Relaxed surfaces of Ni5Pt3 (R-3m)

Miller indices refer to the conventional cell with roughly a = 5.3 Å, c = 12.7 Å. A slab's termination, or an adsorbate's site, needn't be the most stable one. Unless it was free, the lattice is the bulk crystal's, which may come from another functional.

A (10-11) slab (15 Ni and 9 Pt atoms, net moment 15.6 μB), relaxed in r2SCAN with the first 8 atoms held:
24
Lattice="5.2022 0 0 -2.5153 4.5537 0 0 0 24.9826" pbc="T T F"
Pt 0.086 1.484 11.415
Ni 2.687 1.484 11.415
Ni -1.172 3.761 11.415
Pt 1.429 3.761 11.415
Ni -1.172 2.226 13.568
Pt 1.429 2.226 13.568
Ni -2.43 4.503 13.568
Ni 0.172 4.503 13.568
Pt 2.555 0.007 7.115
Ni 5.189 0.008 7.146
Pt 3.916 2.314 7.115
Ni 1.326 2.287 7.21
Ni 1.367 0.724 9.28
Pt 3.96 0.733 9.257
Ni 0.092 3.015 9.271
Ni 2.714 3.007 9.28
Pt 1.426 0.687 15.716
Ni 4.024 0.695 15.689
Ni 0.158 2.976 15.728
Pt 2.775 2.973 15.716
Ni 0.15 1.432 17.815
Ni 2.775 1.432 17.806
Ni 1.506 3.73 17.815
Pt -1.046 3.687 17.921

A (0001) slab (15 Ni and 9 Pt atoms, net moment 15.2 μB), relaxed in r2SCAN with the first 8 atoms held:
24
Lattice="5.2873 0 0 -2.6436 4.5789 0 0 0 24.751" pbc="T T F"
Ni 1.322 0.763 11.322
Ni 3.965 0.763 11.322
Ni 0 3.053 11.322
Ni 2.644 3.053 11.322
Ni 0 0 13.429
Pt 2.644 0 13.429
Pt -1.322 2.289 13.429
Pt 1.322 2.289 13.429
Ni 0 0 7.13
Ni 2.644 0.061 7.155
Ni 1.375 2.259 7.155
Ni 3.912 2.259 7.155
Pt 0 1.526 9.234
Ni 2.644 1.526 9.246
Pt -1.322 3.816 9.234
Pt 1.322 3.816 9.234
Ni 0 1.53 15.532
Ni 2.644 1.526 15.53
Ni -1.319 3.814 15.532
Ni 1.319 3.814 15.532
Pt 1.322 0.763 17.592
Pt 3.965 0.763 17.592
Ni 0 3.053 17.554
Pt 2.644 3.053 17.592

A (01-12) slab (15 Ni and 9 Pt atoms, net moment 15.7 μB), relaxed in r2SCAN with the first 8 atoms held:
24
Lattice="5.2022 0 0 0 5.2873 0 0 0 23.4893" pbc="T T F"
Ni 0.172 0 10.818
Pt 2.773 0 10.818
Ni 0.172 2.644 10.818
Ni 2.773 2.644 10.818
Ni 1.515 1.322 12.672
Pt 4.116 1.322 12.672
Ni 1.515 3.965 12.672
Pt 4.116 3.965 12.672
Pt 5.147 2.644 7.119
Ni 0.03 0 7.247
Ni 2.703 2.644 7.177
Ni 2.893 0 7.262
Pt 1.438 1.327 8.918
Pt 1.438 3.961 8.918
Ni 4.056 1.342 9.017
Ni 4.056 3.945 9.017
Ni 0.258 0 14.508
Ni 2.811 0 14.492
Ni 2.843 2.644 14.541
Pt 0.259 2.644 14.552
Ni 4.175 1.197 16.253
Pt 1.651 1.298 16.349
Pt 1.651 3.989 16.349
Ni 4.175 4.09 16.253

A (21-31) slab (30 Ni and 18 Pt atoms, net moment 33.2 μB), relaxed in r2SCAN with the first 20 atoms held:
48
Lattice="5.2022 0 0 2.3437 11.433 0 0 0 24.508" pbc="T T F"
Ni 1.172 5.105 10.539
Pt 3.773 5.105 10.539
Ni 2.344 10.822 10.539
Ni 4.945 10.822 10.539
Ni 2.515 2.996 11.397
Pt 5.116 2.996 11.397
Ni 3.687 8.712 11.397
Pt 6.288 8.712 11.397
Pt 1.258 0.887 12.254
Ni 3.859 0.887 12.254
Ni 2.43 6.603 12.254
Ni 5.031 6.603 12.254
Ni 1.172 4.494 13.111
Pt 3.773 4.494 13.111
Ni 2.344 10.21 13.111
Pt 4.945 10.21 13.111
Ni 2.515 2.385 13.969
Ni 5.116 2.385 13.969
Ni 3.687 8.101 13.969
Pt 6.288 8.101 13.969
Pt 1.21 2.191 7.168
Ni 3.857 2.145 7.333
Ni 0.011 0.029 7.999
Pt 2.622 0.027 7.953
Pt 3.848 5.604 7.968
Ni 1.196 5.574 8.119
Ni 5.116 3.604 8.837
Pt 6.292 9.411 8.812
Ni 2.522 3.603 8.853
Ni 3.681 9.4 8.897
Pt 2.43 7.238 9.585
Ni 5.019 7.247 9.644
Pt 1.251 1.509 9.687
Ni 3.838 1.474 9.738
Ni 3.893 0.241 14.829
Pt 2.408 5.975 14.816
Ni 5.028 6.001 14.806
Pt 1.282 0.2 14.919
Ni 2.366 9.563 15.636
Ni 4.956 9.575 15.635
Ni 1.133 3.879 15.699
Pt 3.734 3.861 15.771
Ni 2.513 1.784 16.414
Pt 5.114 1.776 16.462
Ni 3.679 7.536 16.456
Pt 6.225 7.542 16.567
Ni 2.401 5.486 17.22
Ni 4.995 5.477 17.202
